Relaxed crystal structures

CrNbRuSe6 (C2221), relaxed in r2SCAN+rVV10:
{"group": "C222_1", "cell": {"a": 5.834, "b": 10.284, "c": 12.975}, "sites": [["Cr", "4b", 0, 0.07, 0.25], ["Ru", "4b", 0, 0.7807, 0.25], ["Nb", "4b", 0, 0.3926, 0.25], ["Se", "8c", 0.1595, 0.4074, 0.8601], ["Se", "8c", 0.1624, 0.0749, 0.8791], ["Se", "8c", 0.1753, 0.2408, 0.1247]]}

CrNbRuSe6 (Cm), relaxed in r2SCAN+rVV10:
{"group": "Cm", "cell": {"a": 16.316, "b": 3.645, "c": 6.176, "beta": 97.65}, "sites": [["Ru", "2a", 0, 0, 0], ["Cr", "2a", 0.1571, 0.5, 0.5537], ["Nb", "2a", 0.8258, 0.5, 0.4237], ["Se", "2a", 0.0654, 0, 0.3844], ["Se", "2a", 0.926, 0, 0.6115], ["Se", "2a", 0.0833, 0.5, 0.8884], ["Se", "2a", 0.91, 0.5, 0.1061], ["Se", "2a", 0.2462, 0, 0.7483], ["Se", "2a", 0.73, 0, 0.2262]]}

CrNbRuSe6 (P1), relaxed in r2SCAN+rVV10:
{"group": "P1", "cell": {"a": 6.82, "b": 6.955, "c": 8.616, "alpha": 72.37, "beta": 89.65, "gamma": 75.52}, "sites": [["Cr", "1a", 0, 0, 0], ["Cr", "1a", 0.4749, 0.0114, 0.997], ["Ru", "1a", 0.1104, 0.3826, 0.6404], ["Ru", "1a", 0.6768, 0.3771, 0.6408], ["Nb", "1a", 0.3333, 0.6229, 0.3728], ["Nb", "1a", 0.8285, 0.6394, 0.3656], ["Se", "1a", 0.0087, 0.9392, 0.3024], ["Se", "1a", 0.1446, 0.3609, 0.3526], ["Se", "1a", 0.1541, 0.297, 0.9533], ["Se", "1a", 0.3145, 0.719, 0.0396], ["Se", "1a", 0.3346, 0.6183, 0.6611], ["Se", "1a", 0.4591, 0.1125, 0.6941], ["Se", "1a", 0.4972, 0.9412, 0.3018], ["Se", "1a", 0.656, 0.3588, 0.353], ["Se", "1a", 0.6754, 0.2816, 0.9541], ["Se", "1a", 0.8026, 0.736, 0.0363], ["Se", "1a", 0.8169, 0.6648, 0.6506], ["Se", "1a", 0.9758, 0.072, 0.6969]]}

CrNbRuSe6 (Cm), relaxed in r2SCAN+rVV10:
{"group": "Cm", "cell": {"a": 11.846, "b": 6.911, "c": 18.429, "beta": 90.03}, "sites": [["Cr", "2a", 0, 0, 0], ["Cr", "2a", 0.0426, 0, 0.3267], ["Cr", "2a", 0.4942, 0, 0.3165], ["Cr", "2a", 0.5482, 0, 0.0099], ["Ru", "4b", 0.2681, 0.2067, 0.3206], ["Ru", "4b", 0.2745, 0.2932, 0.0057], ["Nb", "2a", 0.1885, 0, 0.6645], ["Nb", "2a", 0.6881, 0, 0.6663], ["Nb", "4b", 0.4384, 0.2495, 0.6653], ["Se", "2a", 0.0205, 0, 0.5739], ["Se", "2a", 0.0218, 0, 0.7557], ["Se", "2a", 0.1865, 0, 0.0681], ["Se", "2a", 0.1921, 0, 0.4158], ["Se", "2a", 0.3451, 0, 0.2262], ["Se", "2a", 0.3619, 0, 0.9417], ["Se", "2a", 0.5208, 0, 0.7571], ["Se", "2a", 0.5216, 0, 0.574], ["Se", "2a", 0.6806, 0, 0.3847], ["Se", "2a", 0.6974, 0, 0.1001], ["Se", "2a", 0.851, 0, 0.9108], ["Se", "2a", 0.8562, 0, 0.2582], ["Se", "4b", 0.0978, 0.2508, 0.2421], ["Se", "4b", 0.1044, 0.2478, 0.9256], ["Se", "4b", 0.2711, 0.2479, 0.7563], ["Se", "4b", 0.2711, 0.2519, 0.5741], ["Se", "4b", 0.4381, 0.2521, 0.401], ["Se", "4b", 0.4447, 0.2491, 0.0843]]}

CrNbRuSe6 (P-1), relaxed in r2SCAN+rVV10:
{"group": "P-1", "cell": {"a": 6.858, "b": 10.406, "c": 7.133, "alpha": 74.69, "beta": 104.65, "gamma": 60.44}, "sites": [["Nb", "2i", 0.2119, 0.1502, -0.0025], ["Ru", "2i", 0.2039, 0.8643, -0.0007], ["Cr", "2i", 0.2349, 0.5021, -0.0056], ["Se", "2i", 0.0855, 0.8473, 0.2961], ["Se", "2i", 0.5548, 0.8495, 0.2569], ["Se", "2i", 0.0427, 0.1877, 0.2632], ["Se", "2i", 0.5355, 0.1954, 0.2125], ["Se", "2i", 0.5222, 0.546, 0.2193], ["Se", "2i", 0.0565, 0.5242, 0.255]]}

CrNbRuSe6 (R3m), relaxed in r2SCAN+rVV10:
{"group": "R3m", "cell": {"a": 10.397, "c": 18.37}, "sites": [["Ru", "9b", 0.0968, 0.9032, 0], ["Nb", "9b", 0.7971, 0.2029, 0.0041], ["Cr", "9b", 0.4481, 0.5519, 0.0054], ["Se", "3a", 0, 0, 0.0912], ["Se", "3a", 0, 0, 0.4153], ["Se", "3a", 0, 0, 0.7424], ["Se", "18c", 0.3208, 0.99, 0.0893], ["Se", "9b", 0.8945, 0.1055, 0.9073], ["Se", "9b", 0.219, 0.781, 0.9302], ["Se", "9b", 0.5553, 0.4447, 0.921]]}

CrNbRuSe6 (Pc), relaxed in r2SCAN+rVV10:
{"group": "Pc", "cell": {"a": 6.009, "b": 40.668, "c": 6.048, "beta": 90.08}, "sites": [["Ru", "2a", -0.0004, 0.0366, 0.0037], ["Ru", "2a", 0.4986, 0.0365, 0.5047], ["Ru", "2a", 0, 0.1078, 0.5], ["Ru", "2a", 0.5079, 0.1091, 0.0085], ["Se", "2a", 0.8786, 0.0189, 0.6248], ["Se", "2a", 0.3791, 0.0191, 0.8835], ["Se", "2a", 0.6188, 0.0538, 0.1248], ["Se", "2a", 0.1187, 0.0534, 0.383], ["Se", "2a", 0.6221, 0.0923, 0.6251], ["Se", "2a", 0.1224, 0.092, 0.8765], ["Se", "2a", 0.3735, 0.1252, 0.3798], ["Se", "2a", 0.8814, 0.1253, 0.1232], ["Nb", "2a", 0.6063, 0.1786, 0.2323], ["Se", "2a", 0.8715, 0.168, 0.553], ["Se", "2a", 0.372, 0.1669, 0.8997], ["Cr", "2a", 0.6236, 0.2111, 0.7345], ["Se", "2a", 0.8811, 0.216, 0.0556], ["Se", "2a", 0.3544, 0.2167, 0.4109], ["Nb", "2a", 0.6325, 0.2654, 0.225], ["Se", "2a", 0.863, 0.2568, 0.5706], ["Se", "2a", 0.3799, 0.2571, 0.8893], ["Cr", "2a", 0.6197, 0.3017, 0.7273], ["Se", "2a", 0.8877, 0.3046, 0.0547], ["Se", "2a", 0.3568, 0.3035, 0.4017], ["Nb", "2a", 0.6118, 0.353, 0.2453], ["Se", "2a", 0.8693, 0.3469, 0.5726], ["Se", "2a", 0.3806, 0.3463, 0.8923], ["Cr", "2a", 0.6196, 0.3911, 0.732], ["Se", "2a", 0.8801, 0.3914, 0.0583], ["Se", "2a", 0.3501, 0.3923, 0.407], ["Nb", "2a", 0.6242, 0.4403, 0.2249], ["Se", "2a", 0.8672, 0.4351, 0.5695], ["Se", "2a", 0.3684, 0.4351, 0.8895], ["Cr", "2a", 0.6182, 0.4785, 0.7286], ["Se", "2a", 0.8829, 0.4796, 0.0543], ["Se", "2a", 0.3589, 0.4791, 0.402]]}

CrNbRuSe6 (P1), relaxed in r2SCAN+rVV10:
{"group": "P1", "cell": {"a": 68.195, "b": 3.667, "c": 6.044, "alpha": 89.92, "beta": 92.65, "gamma": 90.01}, "sites": [["Ru", "1a", 0, 0.5, 0.5], ["Se", "1a", 0.0149, 0.4999, 0.135], ["Se", "1a", 0.9851, 0.5002, 0.8654], ["Ru", "1a", 0.0361, 0.0001, 0.0187], ["Se", "1a", 0.051, 0.0003, 0.3995], ["Se", "1a", 0.0213, -0.0001, 0.6382], ["Ru", "1a", 0.0725, 0.5002, 0.537], ["Se", "1a", 0.087, 0.4999, 0.1722], ["Se", "1a", 0.0574, 0.5003, 0.9032], ["Ru", "1a", 0.1081, 0, 0.055], ["Se", "1a", 0.1236, 0.0039, 0.4338], ["Se", "1a", 0.0937, 0.0001, 0.6754], ["Ru", "1a", 0.9639, 0, 0.9814], ["Se", "1a", 0.949, -0.0002, 0.6004], ["Se", "1a", 0.9788, 0.0001, 0.3618], ["Ru", "1a", 0.9276, 0.4999, 0.463], ["Se", "1a", 0.913, 0.5001, 0.8271], ["Se", "1a", 0.9426, 0.4998, 0.0975], ["Ru", "1a", 0.8917, 0, 0.9451], ["Se", "1a", 0.8759, -0.0005, 0.5652], ["Se", "1a", 0.9063, 0, 0.3268], ["Cr", "1a", 0.1459, 0.5071, 0.5944], ["Se", "1a", 0.1295, 0.4989, 0.9474], ["Se", "1a", 0.1684, 0.5549, 0.2678], ["Nb", "1a", 0.1902, 0.1113, 0.4669], ["Se", "1a", 0.1658, 0.0089, 0.7748], ["Se", "1a", 0.2177, 0.0181, 0.2116], ["Cr", "1a", 0.2344, 0.5172, 0.4478], ["Se", "1a", 0.2624, 0.5435, 0.1829], ["Se", "1a", 0.2077, 0.5453, 0.72], ["Nb", "1a", 0.2795, 0.1158, 0.4401], ["Se", "1a", 0.309, 0.0157, 0.2119], ["Se", "1a", 0.25, 0.0178, 0.6824], ["Cr", "1a", 0.3239, 0.5132, 0.4593], ["Se", "1a", 0.3529, 0.5388, 0.2099], ["Se", "1a", 0.295, 0.5408, 0.7094], ["Nb", "1a", 0.369, 0.1114, 0.475], ["Se", "1a", 0.3988, 0.0138, 0.2488], ["Se", "1a", 0.3386, 0.0134, 0.7025], ["Cr", "1a", 0.4135, 0.5111, 0.4972], ["Se", "1a", 0.4425, 0.5369, 0.2495], ["Se", "1a", 0.3843, 0.5375, 0.7451], ["Nb", "1a", 0.4586, 0.1095, 0.5154], ["Se", "1a", 0.4884, 0.0124, 0.2892], ["Se", "1a", 0.4281, 0.0114, 0.7413], ["Cr", "1a", 0.503, 0.5096, 0.5378], ["Se", "1a", 0.5321, 0.5355, 0.2902], ["Se", "1a", 0.4739, 0.5359, 0.7855], ["Nb", "1a", 0.5482, 0.108, 0.5561], ["Se", "1a", 0.578, 0.011, 0.3296], ["Se", "1a", 0.5177, 0.01, 0.7818], ["Cr", "1a", 0.5926, 0.5082, 0.5782], ["Se", "1a", 0.6216, 0.5336, 0.3304], ["Se", "1a", 0.5634, 0.5345, 0.8262], ["Nb", "1a", 0.6378, 0.1058, 0.5958], ["Se", "1a", 0.6674, 0.0097, 0.3669], ["Se", "1a", 0.6073, 0.0084, 0.8218], ["Cr", "1a", 0.6822, 0.5065, 0.6151], ["Se", "1a", 0.7108, 0.5278, 0.3643], ["Se", "1a", 0.6531, 0.5331, 0.8652], ["Nb", "1a", 0.7275, 0.0975, 0.6263], ["Se", "1a", 0.7556, 0.0097, 0.3747], ["Se", "1a", 0.6971, 0.0065, 0.8563], ["Cr", "1a", 0.7715, 0.5041, 0.6146], ["Se", "1a", 0.7971, 0.5014, 0.3383], ["Se", "1a", 0.7437, 0.5296, 0.8867], ["Nb", "1a", 0.8185, -0.0042, 0.5495], ["Se", "1a", 0.7896, 0.0019, 0.8239], ["Se", "1a", 0.8362, -0.0002, 0.2102], ["Ru", "1a", 0.8545, 0.4992, 0.4198], ["Se", "1a", 0.8713, 0.4998, 0.0617], ["Se", "1a", 0.8372, 0.4998, 0.7727]]}

CrNbRuSe6 (P-1), relaxed in r2SCAN+rVV10:
{"group": "P-1", "cell": {"a": 10.346, "b": 6.063, "c": 8.482, "alpha": 111.4, "beta": 126.23, "gamma": 90.58}, "sites": [["Nb", "2i", 0.222, 0.1973, -0.0115], ["Ru", "2i", 0.0683, 0.8004, 0.0062], ["Cr", "2i", 0.5821, 0.2375, -0.0038], ["Se", "2i", 0.0723, 0.095, 0.2995], ["Se", "2i", 0.3766, 0.0547, 0.2697], ["Se", "2i", 0.192, 0.5584, 0.2294], ["Se", "2i", 0.5267, 0.531, 0.224], ["Se", "2i", 0.7128, 0.0508, 0.2594], ["Se", "2i", 0.8707, 0.5217, 0.2204]]}

CrNbRuSe6 (P-1), relaxed in r2SCAN+rVV10:
{"group": "P-1", "cell": {"a": 6.809, "b": 9.141, "c": 7.231, "alpha": 67.26, "beta": 104.04, "gamma": 79.71}, "sites": [["Nb", "2i", 0.2899, 0.1513, 0.0001], ["Ru", "2i", 0.1365, 0.8635, 0.0016], ["Cr", "1c", 0, 0.5, 0], ["Cr", "1e", 0.5, 0.5, 0], ["Se", "2i", 0.0004, 0.8521, 0.2886], ["Se", "2i", 0.4767, 0.8502, 0.2549], ["Se", "2i", 0.1306, 0.1931, 0.2568], ["Se", "2i", 0.6361, 0.192, 0.2167], ["Se", "2i", 0.2985, 0.5453, 0.2287], ["Se", "2i", 0.8091, 0.5261, 0.2463]]}

CrNbRuSe6 (P-1), relaxed in r2SCAN+rVV10:
{"group": "P-1", "cell": {"a": 6.925, "b": 6.017, "c": 18.362, "alpha": 89.13, "beta": 89.91, "gamma": 90.04}, "sites": [["Cr", "2i", 0.2598, 0.005, 0.0018], ["Cr", "1c", 0, 0.5, 0], ["Cr", "1e", 0.5, 0.5, 0], ["Se", "2i", 0.5031, 0.1663, 0.0823], ["Se", "2i", -0.0034, 0.1578, 0.0774], ["Se", "2i", 0.2505, 0.6646, 0.0798], ["Se", "2i", 0.7497, 0.6643, 0.0804], ["Nb", "2i", 0.4569, 0.4719, 0.3286], ["Nb", "2i", 0.8081, 0.0321, 0.3277], ["Ru", "2i", 0.233, 0.0462, 0.3286], ["Ru", "2i", 0.0325, 0.4562, 0.3265], ["Se", "2i", 0.0228, 0.1819, 0.426], ["Se", "2i", 0.5065, 0.1541, 0.4139], ["Se", "2i", 0.241, 0.6856, 0.4104], ["Se", "2i", 0.7613, 0.6489, 0.4], ["Se", "2i", 0.2465, 0.3241, 0.2294], ["Se", "2i", 0.7586, 0.3473, 0.2422], ["Se", "2i", 0.0229, 0.8178, 0.2457], ["Se", "2i", 0.5039, 0.8522, 0.255]]}

NbRuSe4 (C2/m), relaxed in r2SCAN+rVV10:
{"group": "C2/m", "cell": {"a": 11.903, "b": 6.918, "c": 8.662, "beta": 133.37}, "sites": [["Ru", "4g", 0, 0.2066, 0], ["Nb", "4i", 0.2154, 0, 0.9973], ["Se", "4i", 0.0737, 0, 0.2888], ["Se", "4i", 0.4857, 0, 0.8046], ["Se", "8j", 0.2089, 0.2454, 0.7463]]}

NbRuSe4 (P2/m), relaxed in r2SCAN+rVV10:
{"group": "P2/m", "cell": {"a": 5.751, "b": 3.54, "c": 6.216, "beta": 88.1}, "sites": [["Ru", "1a", 0, 0, 0], ["Nb", "1e", 0.5, 0.5, 0], ["Se", "2m", 0.324, 0, 0.2638], ["Se", "2n", 0.843, 0.5, 0.2507]]}

CrNbRuSe6 (C2/m), relaxed in r2SCAN+rVV10:
{"group": "C2/m", "cell": {"a": 11.533, "b": 6.858, "c": 19.189, "beta": 95.83}, "sites": [["Cr", "4i", 0.0293, 0, 0.6683], ["Cr", "4i", 0.2218, 0, 0.0047], ["Ru", "4g", 0, 0.2048, 0], ["Ru", "4i", 0.4712, 0, 0.3325], ["Nb", "8j", 0.2265, 0.2532, 0.3324], ["Se", "4i", 0.0922, 0, 0.0939], ["Se", "4i", 0.1733, 0, 0.5799], ["Se", "4i", 0.2038, 0, 0.7557], ["Se", "4i", 0.2943, 0, 0.2457], ["Se", "4i", 0.3237, 0, 0.4196], ["Se", "4i", 0.4011, 0, 0.9366], ["Se", "8j", 0.0381, 0.2505, 0.2495], ["Se", "8j", 0.0658, 0.2484, 0.4145], ["Se", "8j", 0.1578, 0.253, 0.9222]]}
